Relaxed structures: P63/mmc MoSe2(0001) on P63/mmc WS2(0001)

1 cell of MoSe2(0001) on 1 of WS2(0001), with [2-1-10] along [11-20]; the film is strained by −4.3% and −4.3% in the plane and +2.7% along its normal. The learned potential PET-MAD placed the film on the substrate, for up to three pairs of terminations. DFT then relaxed up to 6 Å on each side of the interface, with the rest of the substrate held and the rest of the film rigid, and the same atoms of each slab alone.

The strained slab of P63/mmc MoSe2(0001) alone (4 Mo and 8 Se atoms), relaxed in r2SCAN+rVV10:
12
Lattice="3.1674 0 0 -1.5837 2.7431 0 0 0 38.4" pbc="T T F"
Se 0.012 1.824 7.407
Mo 1.596 0.91 9.113
Se 0.012 1.824 10.822
Se 1.59 0.907 14.128
Mo 0.006 1.821 15.835
Se 1.591 0.907 17.542
Se 0.008 1.817 20.862
Mo 1.592 0.903 22.568
Se 0.009 1.818 24.275
Se 1.594 0.901 27.593
Mo 0.01 1.815 29.292
Se 1.596 0.901 30.999
